Relaxed surfaces of SnCa3Se4 (R-3m)

Miller indices refer to the conventional cell with roughly a = 4.2 Å, c = 41.0 Å. A slab's termination, or an adsorbate's site, needn't be the most stable one. Unless it was free, the lattice is the bulk crystal's, which may come from another functional.

A (0001) slab (12 Ca, 16 Se and 4 Sn atoms), relaxed in r2SCAN+rVV10 with the first 18 atoms held:
32
Lattice="4.1926 0 0 0 7.2617 0 0 0 42.6301" pbc="T T F"
Ca 2.096 1.21 14.413
Ca 0 4.841 14.413
Se 0 2.421 16.113
Se 2.096 6.051 16.113
Ca 0 0 17.813
Ca 2.096 3.631 17.813
Se 2.096 1.21 19.508
Se 0 4.841 19.508
Sn 0 2.421 21.315
Sn 2.096 6.051 21.315
Se 0 0 23.122
Se 2.096 3.631 23.122
Ca 2.096 1.21 24.817
Ca 0 4.841 24.817
Se 0 2.421 26.517
Se 2.096 6.051 26.517
Ca 0 0 28.218
Ca 2.096 3.631 28.218
Sn 0 7.044 7.916
Se 2.096 1.114 9.252
Se 0 4.883 9.367
Ca 0 2.445 10.991
Ca 2.096 6.026 11.025
Se 0 0.024 12.719
Se 2.096 3.606 12.703
Se 2.096 1.186 29.911
Se 0 4.866 29.927
Ca 0 2.446 31.605
Ca 2.096 6.027 31.639
Se 2.096 3.589 33.263
Se 0 0.096 33.378
Sn 2.096 1.428 34.714
